Relaxed surfaces of Mg5Ca3F16 (P21/c)

Miller indices refer to the conventional cell with roughly a = 20.7 Å, b = 5.0 Å, c = 5.5 Å, beta = 90.3°. A slab's termination, or an adsorbate's site, needn't be the most stable one. Unless it was free, the lattice is the bulk crystal's, which may come from another functional.

A (31-1) slab (24 Ca, 128 F and 40 Mg atoms), relaxed in r2SCAN+rVV10 with the first 80 atoms held:
192
Lattice="7.3821 0 0 -2.6988 23.6581 0 0 0 27.8382" pbc="T T F"
F -1.111 10.712 11.506
F 1.036 16.66 11.635
F 4.689 16.471 11.69
Ca 4.538 11.99 11.918
F 4.92 8.143 11.969
Ca 0.796 12.016 11.966
F 3.646 5.406 12.103
Mg -0.589 8.927 12.054
Mg 3.053 8.952 12.1
F 1.205 9.754 12.121
F 2.382 2.682 12.228
Mg 1.787 6.223 12.166
Mg 5.468 6.228 12.175
F -0.08 7.024 12.246
Mg 0.514 3.502 12.3
Mg 4.206 3.502 12.3
Ca -0.835 15.332 12.3
Ca 2.856 15.332 12.3
Mg 2.943 0.777 12.424
Mg 6.624 0.782 12.433
F 6.029 4.323 12.372
F -1.59 23.639 12.353
F 4.765 1.599 12.496
F 4.507 20.909 12.479
Mg -1.081 21.736 12.545
Mg 2.66 21.711 12.499
Ca 4.916 18.647 12.633
F 0.792 22.52 12.63
Ca 1.174 18.673 12.681
F 1.024 14.192 12.909
F 4.677 14.003 12.965
F -0.559 19.951 13.094
F 3.033 17.523 13.232
F 3.629 10.4 13.316
F -0.702 17.337 13.293
F 2.354 7.665 13.431
F 1.094 4.958 13.545
F -0.178 2.237 13.676
F 3.236 23.156 13.807
F 2.33 20.36 13.85
F -0.958 9.258 14.032
F -0.052 12.054 13.988
F 5.155 6.519 14.162
F 3.883 3.798 14.293
F 2.623 1.091 14.407
F 2.98 15.077 14.545
F -1.35 22.014 14.522
F -0.755 14.891 14.606
F 2.837 12.463 14.745
F 1.255 18.222 14.929
F 4.984 18.411 14.873
F 1.486 9.894 15.208
Ca 1.104 13.742 15.157
Ca 4.745 13.768 15.205
F 0.212 7.157 15.342
Mg -0.381 10.703 15.339
Mg 3.359 10.678 15.293
Mg 2.034 7.979 15.414
Mg 5.735 7.974 15.405
F 5.153 11.505 15.36
F 6.33 4.433 15.467
Mg 0.772 5.254 15.539
Mg 4.463 5.254 15.539
F 3.868 8.775 15.485
Ca -0.578 17.083 15.539
Ca 3.113 17.083 15.539
F 5.057 1.732 15.592
F 2.595 6.074 15.611
Mg 3.19 2.533 15.672
Mg 6.891 2.528 15.663
F 1.331 3.35 15.735
F 1.073 22.66 15.717
Mg -0.774 23.462 15.738
Mg 2.868 23.487 15.784
F 0.057 0.613 15.869
Ca -2.26 20.424 15.92
Ca 1.482 20.398 15.872
F 4.972 15.944 16.148
F 1.243 15.755 16.204
F 3.39 21.703 16.333
F 5.655 5.939 7.685
F -1.003 8.935 7.656
F 4.38 3.145 7.78
F 2.64 11.5 7.845
F 3.13 0.356 7.924
F -1.115 11.557 7.863
F 2.325 8.875 8.068
F -0.615 21.121 8.075
F 0.881 14.699 8.26
F 4.562 14.725 8.269
Ca 0.639 10.248 8.433
F -1.108 17.964 8.359
Ca 4.411 10.217 8.536
F 0.852 6.472 8.688
F 6.941 3.698 8.83
Mg 6.317 7.331 8.817
F 2.733 18.159 8.831
Mg 5.04 4.57 8.859
F 3.111 5.361 8.91
F 5.693 0.943 8.962
Mg 3.753 1.822 8.981
F 1.832 2.674 8.996
Mg 1.303 4.592 9.049
Mg 2.703 7.266 8.983
Ca -0.987 13.511 8.951
Ca 2.702 13.457 8.958
F 4.05 20.84 9.042
F 4.469 8.006 9.12
Mg -0.18 22.692 9.132
F -2.098 23.564 9.1
Mg 0.061 1.829 9.182
Ca 0.847 16.815 9.244
F 1.74 21.837 9.226
Ca 4.591 16.771 9.322
Mg -1.249 19.831 9.278
Mg 3.505 22.726 9.293
Mg 2.307 19.955 9.455
F 4.567 12.352 9.639
F 0.832 12.178 9.666
F 0.551 19.096 9.934
F 2.726 15.61 9.974
F -0.907 15.669 9.987
F -0.243 8.685 10.057
F 5.731 5.929 10.231
F 4.39 3.253 10.326
F 3.11 0.522 10.455
F 5.034 18.777 10.452
F -0.862 21.42 10.596
F 3.462 10.241 10.667
F 2.38 7.521 10.857
F 1.153 4.785 10.955
F -0.115 2.062 11.083
F 3.327 23.007 11.192
F 2.702 13.166 11.312
F -0.928 13.328 11.256
F 2.378 20.112 11.349
F -0.1 12.302 16.489
F -0.424 19.248 16.526
F -1.049 9.407 16.646
F 3.207 19.086 16.582
F 5.092 6.694 16.756
F 3.825 3.971 16.883
F 2.597 1.235 16.982
F 3.14 10.995 17.242
F -1.183 22.173 17.171
F 1.867 8.234 17.383
F 4.627 13.637 17.386
F 0.587 5.503 17.513
F 6.628 2.827 17.607
F 5.22 0.071 17.781
F 1.727 13.319 17.904
F 3.185 16.745 17.851
F -0.447 16.804 17.864
F -2.288 20.062 18.199
F 1.447 20.236 18.172
Mg -0.029 12.459 18.383
Mg 6.155 9.688 18.546
Ca 5.069 15.644 18.516
F 0.539 10.577 18.612
Mg 3.528 12.583 18.56
Ca 1.432 15.599 18.594
F 0.509 0.75 18.718
Mg 4.917 6.927 18.656
F 4.377 8.851 18.738
Mg 2.459 9.722 18.706
Mg 3.674 4.164 18.789
F 3.146 6.082 18.842
F 5.61 11.574 18.796
Mg 2.274 1.49 18.856
F 1.866 3.395 18.928
Mg 1.224 6.934 18.857
F -0.716 7.813 18.876
Ca 3.266 18.903 18.888
Ca -0.424 18.957 18.88
Mg 6.042 1.425 19.022
Mg -0.062 4.186 18.979
F 5.419 5.058 19.009
F -0.455 14.255 19.007
F 4.125 2.284 19.15
Ca -2.133 22.197 19.302
Ca 1.64 22.166 19.406
F 3.386 14.45 19.479
F 1.398 17.715 19.578
F 5.098 17.689 19.569
F 2.894 11.293 19.763
F -0.046 23.539 19.77
F 1.847 8.4 19.914
F -0.362 20.914 19.993
F 3.394 20.857 19.975
F 0.598 5.611 20.058
F 6.704 2.817 20.153
F 3.281 23.479 20.182

A (511) slab (24 Ca, 128 F and 40 Mg atoms), relaxed in r2SCAN+rVV10 with the first 80 atoms held:
192
Lattice="7.3821 0 0 2.6255 27.6498 0 0 0 27.0043" pbc="T T F"
F 5.522 17.734 11.322
F 2.962 16.221 11.411
Ca 0.59 0.895 11.624
F 2.218 6.321 11.571
F 8.197 14.249 11.606
Mg 5.678 24.89 11.611
Mg 9.418 24.924 11.571
Ca 4.23 0.859 11.665
F 5.952 6.443 11.725
F 5.641 12.719 11.661
F 1.301 9.278 11.828
Mg 8.361 21.451 11.848
F 3.478 10.755 11.863
Mg 4.66 21.444 11.856
Ca 2.342 4.128 12.116
Ca 6.033 4.128 12.116
Mg 3.654 17.953 12.116
Mg 7.345 17.953 12.116
Mg 2.649 14.461 12.377
Mg 6.33 14.454 12.385
F 3.831 25.15 12.37
F 6.008 26.627 12.405
F 6.113 1.812 12.508
Ca 4.093 7.361 12.609
Ca 7.835 7.396 12.568
Mg 1.631 11.016 12.622
F 6.494 21.656 12.627
F 9.05 23.187 12.572
F 2.466 1.934 12.662
Mg 5.273 10.981 12.662
F 4.346 19.684 12.822
F 1.787 18.172 12.911
F 4.174 5.096 12.971
F 0.521 5.214 13.129
F 7.023 16.188 13.089
F 8.896 26.061 13.053
F 4.471 14.68 13.172
F 7.146 11.175 13.425
F 2.329 12.712 13.363
F 6.254 24.256 13.393
F 5.003 9.225 13.612
F 8.928 20.769 13.641
F 4.111 22.306 13.579
F 6.786 18.801 13.832
F 0.728 0.617 13.875
F 4.234 17.293 13.915
F 4.457 0.735 14.033
F 2.361 7.42 13.952
F 2.088 15.309 14.094
F 6.911 13.797 14.182
F 6.166 3.897 14.343
Mg 5.985 22.5 14.343
F 2.207 10.294 14.432
F 4.764 11.825 14.378
Mg 2.244 22.465 14.382
Ca 3.422 26.084 14.436
Ca 7.164 26.12 14.395
F 2.519 4.019 14.496
F 5.249 6.854 14.599
F 7.427 8.331 14.634
Mg 4.927 19.027 14.62
Mg 8.608 19.02 14.627
Ca 2.599 1.703 14.888
Ca 6.29 1.703 14.888
Mg 3.912 15.528 14.888
Mg 7.603 15.528 14.888
Mg 6.597 12.037 15.148
F 7.779 22.726 15.141
Mg 2.897 12.03 15.156
F 2.574 24.203 15.177
Ca 4.401 4.972 15.34
F 5.616 20.762 15.344
F 5.305 27.038 15.28
Ca 0.66 4.936 15.381
Mg 1.839 8.557 15.433
Mg 5.579 8.591 15.393
F 3.06 19.232 15.398
F 9.039 27.16 15.433
F 8.295 17.26 15.593
F 5.735 15.747 15.682
F 5.961 3.037 7.578
F 3.455 27.146 8.08
F 2.455 1.938 8.234
F 7.796 5.693 8.274
F 4.074 5.75 8.285
F 8.362 25.49 8.26
F 6.155 23.492 8.413
F 3.638 22.002 8.511
F 5.883 8.933 8.639
Ca 4.18 3.444 8.743
F 6.319 18.53 8.71
F 8.825 20.017 8.684
Ca 0.376 3.332 8.814
F 2.185 9.032 8.838
Mg 5.177 27.594 8.751
F 4.313 11.895 8.946
F 1.62 15.081 8.934
F 4.157 16.527 8.892
Mg 9.049 27.19 8.863
F 4.503 0.13 9.12
Ca 5.919 6.652 9.226
F 6.886 13.037 9.184
Mg 4.377 23.654 9.173
Mg 7.872 23.872 9.172
Ca 2.217 6.64 9.28
Mg 7.043 20.144 9.442
Mg 3.178 20.376 9.421
F 6.902 1.342 9.594
Mg 2.367 16.693 9.642
Mg 5.89 16.906 9.629
F 2.294 4.376 9.693
Ca 4.073 9.885 9.705
F 5.026 25.515 9.742
Ca 7.667 9.783 9.767
F 5.987 4.476 9.854
Mg 5.075 13.325 9.895
Mg 8.624 13.473 9.891
F 2.476 24.002 9.865
F 7.728 22.019 10.03
F 5.157 20.525 10.133
F 7.707 7.588 10.191
F 4.074 7.708 10.321
F 3.047 18.539 10.268
F 7.862 17.075 10.359
F 2.355 0.556 10.494
F 5.768 15.09 10.532
F 3.192 13.662 10.628
F 1.248 11.651 10.673
F 9.496 26.701 10.691
F 7.507 24.702 10.897
F 4.199 3.031 11.027
F 4.959 23.16 10.968
F 5.901 10.003 11.105
F 0.539 3.169 11.202
F 7.647 19.691 11.241
F 2.809 21.183 11.151
F 0.71 2.662 15.802
F 3.61 13.79 15.763
F 8.448 12.298 15.853
F 5.356 23.478 15.899
F 4.433 2.8 15.978
F 6.298 10.321 16.036
F 3.75 8.779 16.108
F 1.761 6.78 16.314
F 2.627 21.83 16.331
F 8.065 19.819 16.376
F 6.276 5.275 16.51
F 5.489 18.391 16.472
F 3.395 16.406 16.645
F 8.21 14.942 16.736
F 7.183 25.773 16.683
F 3.55 25.893 16.813
F 6.1 12.956 16.871
F 3.529 11.462 16.974
F 1.399 9.479 17.139
Mg 2.634 20.008 17.113
Mg 6.182 20.156 17.109
F 2.645 1.355 17.15
Ca 3.59 23.698 17.237
F 6.338 1.455 17.311
F 6.231 7.966 17.262
Ca 7.184 23.596 17.299
F 1.73 4.489 17.41
Mg 5.367 16.575 17.375
Mg 8.89 16.788 17.362
Mg 8.079 13.105 17.584
Mg 4.214 13.337 17.562
Ca 9.04 26.841 17.724
Mg 3.385 9.609 17.832
Mg 6.88 9.827 17.831
F 4.371 20.444 17.82
Ca 5.338 26.829 17.778
F 4.128 5.701 17.884
Mg 2.208 6.291 18.141
F 7.1 16.954 18.113
F 2.255 18.4 18.07
F 6.944 21.586 18.058
Ca 0.874 2.5 18.19
F 9.072 24.449 18.166
Ca 4.452 2.387 18.262
Mg 6.08 5.887 18.253
F 2.432 13.464 18.32
F 4.938 14.951 18.294
F 5.374 24.548 18.365
F 7.619 11.479 18.493
F 5.102 9.989 18.591
F 0.835 0.139 18.731
F 4.557 0.081 18.719
F 2.895 7.991 18.744
F 6.177 3.894 18.77
F 7.802 6.335 18.924
F 2.671 2.794 19.426

A (30-1) slab (18 Ca, 96 F and 30 Mg atoms), relaxed in r2SCAN+rVV10:
144
Lattice="5.0348 0 0 0 26.5571 0 0 0 28.659" pbc="T T F"
F 4.47 19.059 7.449
F 4.366 22.09 7.792
F 4.397 25.11 8.01
F 4.391 1.592 8.23
F 4.255 4.64 8.531
Ca 5.007 17.222 8.466
F 3.807 15.139 8.571
F 1.217 15.389 8.731
Mg 4.872 20.489 8.672
Mg 4.902 23.52 8.92
Ca 0.049 13.372 9.033
F 3.842 11.409 9.124
Mg 4.913 26.546 9.128
F 1.281 11.465 9.163
Mg 4.954 3.022 9.335
F 3.778 7.718 9.334
Ca 0.042 9.568 9.466
F 0.974 19.073 9.459
Mg 4.898 6.061 9.584
F 3.265 17.547 9.684
F 0.96 21.979 9.659
F 1.155 7.454 9.769
F 0.975 24.977 9.879
F 1.025 1.423 10.036
F 3.385 20.439 9.961
F 1.153 4.428 10.092
F 3.388 23.442 10.175
F 3.405 26.447 10.389
Ca 2.587 15.514 10.462
F 3.51 2.887 10.671
F 3.807 13.495 10.844
Mg 2.425 18.881 10.805
F 1.305 13.68 10.911
Ca 2.553 11.644 11.036
Mg 2.448 21.87 10.979
F 3.878 5.834 11.195
Mg 2.461 24.87 11.206
F 1.305 9.731 11.319
F 3.823 9.685 11.311
Mg 2.457 1.319 11.411
F 1.411 17.314 11.448
Ca 2.558 7.774 11.473
Mg 2.519 4.331 11.579
F 4.242 15.81 11.849
F 1.524 20.327 11.829
F 1.524 23.305 12.018
F 4.025 18.767 12.07
F 4.048 21.774 12.246
F 1.518 26.31 12.207
F 1.434 2.787 12.314
F 1.579 5.84 12.271
F 4.056 24.777 12.462
F 4.017 1.194 12.691
Ca 5.032 13.839 12.775
Mg 0.001 17.212 12.875
F 3.791 11.791 13.001
F 1.257 11.941 13.023
Mg 4.97 20.207 13.072
F 3.715 4.194 13.167
Ca 0.022 9.947 13.274
Mg 4.972 23.2 13.286
F 3.79 7.911 13.401
F 1.272 8.101 13.497
Mg 4.999 26.201 13.507
F 1.091 15.708 13.558
Mg 4.946 2.642 13.669
Ca 0.004 6.065 13.757
F 0.914 18.654 13.878
F 3.296 14.102 14.061
F 0.857 21.636 14.119
F 3.466 17.081 14.195
F 0.882 24.627 14.308
F 3.399 20.103 14.351
F 0.948 1.092 14.464
F 3.375 23.094 14.54
F 0.778 4.071 14.598
F 3.431 26.076 14.781
Ca 2.521 12.107 14.902
Mg 2.429 15.53 14.99
F 3.609 2.465 15.102
F 3.79 10.071 15.162
Mg 2.481 18.529 15.152
F 1.272 10.262 15.258
Ca 2.539 8.225 15.385
Mg 2.455 21.53 15.373
F 1.197 13.978 15.492
F 3.775 6.231 15.636
Mg 2.452 24.522 15.587
F 1.274 6.381 15.659
Mg 2.519 0.961 15.784
Ca 2.515 4.333 15.884
F 1.499 16.978 15.968
F 1.539 19.953 16.197
F 3.951 15.386 16.345
F 4.096 12.333 16.388
F 1.53 22.955 16.414
F 4.035 18.42 16.452
F 4.042 21.424 16.641
F 1.507 25.963 16.589
F 1.725 2.363 16.81
F 4.041 24.403 16.83
Mg 0.002 13.842 17.08
F 3.928 0.859 17.211
Ca 0.041 10.398 17.186
Mg 4.974 16.853 17.248
F 3.822 8.441 17.34
F 1.306 8.487 17.348
F 1.361 12.338 17.464
Mg 4.979 19.86 17.453
Ca 0.036 6.528 17.623
F 3.822 4.493 17.748
Mg 4.965 22.859 17.68
F 1.289 4.678 17.815
Mg 4.943 25.849 17.854
F 0.992 15.286 17.988
Ca 0.07 2.658 18.197
F 0.887 18.283 18.27
F 0.87 21.287 18.484
F 3.67 13.744 18.567
F 3.542 16.75 18.623
F 0.868 24.29 18.698
F 3.492 19.753 18.78
F 3.673 10.719 18.89
F 0.748 0.625 18.975
F 3.478 22.75 19
Mg 2.38 12.112 19.075
Ca 2.56 8.605 19.193
F 3.491 25.657 19.2
F 1.26 10.455 19.325
Mg 2.437 15.151 19.324
F 3.798 6.707 19.496
F 1.324 6.764 19.535
Mg 2.395 18.184 19.531
Ca 2.566 4.8 19.626
Mg 2.385 21.21 19.739
F 3.734 2.783 19.928
Mg 2.355 24.241 19.987
F 1.29 3.033 20.088
F 1.738 13.533 20.128
Ca 2.49 0.95 20.193
F 1.873 16.58 20.429
F 1.879 19.62 20.649
F 1.849 22.64 20.867
F 1.952 25.671 21.21
